Relaxed structures from a DFT study of B on Al's site next to Si on Al's site in AlN (P63mc)

They can include metastable forms, forms that only their symmetry keeps from distorting, and reference structures, such as a clean host or a free molecule. Many lattices were held, and may come from another functional. Learned potentials proposed many of the starting structures, and made any amorphous part.

A supercell with the defect (78 Al, 1 B, 80 N and 1 Si atoms, charge +1), relaxed in r2SCAN:
160
Lattice="-12.4285 0 0 6.2142 -5.3817 9.9579 -1.5536 13.4542 0" pbc="T T T"
Al -12.395 1.697 0.021
Al -9.283 1.784 0.017
Al -6.202 1.81 0.007
Al -3.114 1.777 0.006
Al -10.878 4.468 0.004
Al -7.771 4.489 0.001
Al -4.654 4.479 0.003
Al -1.538 4.455 0.004
Al -12.438 7.181 -0.001
Al -9.341 7.194 0
Al -3.107 7.157 0.002
Al -10.935 9.917 0.022
Al -7.783 9.871 0.007
Al -4.655 9.852 0
Al -9.319 12.592 0.016
Al -6.232 12.575 0.008
B -12.108 12.746 0.154
N -10.806 -0.857 1.679
N -1.555 -0.895 1.777
N -7.746 -0.887 1.905
N -4.655 -0.895 1.901
N -9.299 1.803 1.904
N -6.202 1.802 1.905
N -3.102 1.789 1.897
N 0.005 1.775 1.899
N -10.874 4.478 1.9
N -7.764 4.487 1.898
N -4.655 4.484 1.901
N -1.549 4.475 1.903
N -9.328 7.182 1.899
N -6.213 7.177 1.897
N -3.106 7.173 1.902
N -0.005 7.176 1.899
N -10.88 9.875 1.907
N -7.767 9.869 1.903
N -4.658 9.866 1.893
N -1.551 9.869 1.885
Al -1.508 11.674 2.367
Al -10.853 0.91 2.462
Al -7.748 0.906 2.504
Al -4.658 0.9 2.501
Al -1.555 0.904 2.48
Al -9.315 3.598 2.497
Al -6.21 3.597 2.5
Al -3.108 3.59 2.498
Al 0.003 3.583 2.49
Al -10.88 6.277 2.486
Al -7.77 6.282 2.484
Al -4.66 6.279 2.493
Al -1.555 6.275 2.494
Al -9.321 8.973 2.491
Al -6.215 8.967 2.492
Al -3.104 8.967 2.489
Al -0.003 8.967 2.487
Al -4.665 11.649 2.479
Al -10.851 11.665 2.461
Al -7.758 11.655 2.503
N 0.019 -1.767 4.293
N -9.326 -1.784 4.36
N -6.206 -1.804 4.404
N -3.092 -1.795 4.375
N -7.759 0.897 4.397
N -4.658 0.895 4.396
N -1.556 0.887 4.369
N 1.56 0.885 4.356
N -9.323 3.587 4.395
N -6.212 3.594 4.403
N -3.114 3.589 4.4
N -0.002 3.581 4.39
N -7.774 6.277 4.38
N -4.665 6.283 4.394
N -1.561 6.279 4.399
N 1.544 6.276 4.387
N -9.317 8.975 4.394
N -6.212 8.967 4.393
N -3.107 8.973 4.392
N 0.001 8.971 4.387
Al -1.55 9.885 4.944
Al -7.763 -0.899 4.978
Al -4.653 -0.898 4.983
Al -1.538 -0.901 4.965
Al 1.557 -0.895 4.971
Al -9.318 1.791 4.975
Al -6.21 1.799 4.989
Al -3.107 1.794 4.984
Al 0.004 1.785 4.966
Al -7.771 4.49 4.988
Al -4.664 4.497 5
Al -1.557 4.482 4.983
Al 1.55 4.484 4.981
Al -9.326 7.172 4.964
Al -6.226 7.169 4.978
Al -3.116 7.176 4.991
Al -0.006 7.176 4.979
Al -7.758 9.854 4.999
Al -4.663 9.86 4.985
Al 1.555 9.87 4.968
N -6.197 -3.623 6.926
N -3.121 -3.605 6.899
N 0.001 -3.575 6.853
N 3.116 -3.592 6.879
N -7.759 -0.913 6.881
N -4.658 -0.905 6.884
N -1.551 -0.904 6.866
N 1.556 -0.904 6.867
N -6.214 1.797 6.888
N -3.111 1.8 6.885
N 0 1.787 6.868
N 3.105 1.783 6.873
N -7.779 4.487 6.888
N -4.672 4.516 6.918
N -1.562 4.484 6.884
N 1.546 4.487 6.889
N -9.336 7.17 6.856
N -6.249 7.157 6.874
N -3.132 7.175 6.906
N -0.009 7.174 6.889
Al 3.104 8.941 7.449
Al -6.206 -1.816 7.475
Al -3.107 -1.802 7.467
Al 0.003 -1.791 7.469
Al 3.112 -1.799 7.467
Al -7.767 0.888 7.467
Al -4.663 0.894 7.472
Al -1.557 0.897 7.465
Al 1.553 0.892 7.467
Al -6.227 3.594 7.474
Al -3.121 3.601 7.478
Al -0.009 3.584 7.464
Al 3.101 3.578 7.468
Al -7.799 6.279 7.498
Al -4.713 6.316 7.506
Al -1.568 6.277 7.468
Al 1.554 6.283 7.451
Al -6.201 8.905 7.506
Al -3.098 8.978 7.465
Al -0.005 8.975 7.456
N 4.66 -4.611 9.394
N -1.528 -4.471 9.367
N 1.554 -4.482 9.361
N -6.199 -1.877 9.38
N -3.113 -1.817 9.368
N 0.002 -1.787 9.366
N 3.12 -1.82 9.368
N -4.672 0.889 9.372
N -1.568 0.908 9.366
N 1.55 0.887 9.365
N 4.665 0.873 9.369
N -6.239 3.611 9.372
N -3.151 3.635 9.381
N -0.008 3.603 9.367
N 3.091 3.563 9.366
N -1.572 6.285 9.372
N 1.602 6.331 9.399
N 4.476 6.28 9.378
N -4.596 -4.697 9.47
N -4.824 6.437 9.472
Al 4.626 4.498 9.945
Si 3.105 7.143 9.943
Al -0.002 1.795 9.957
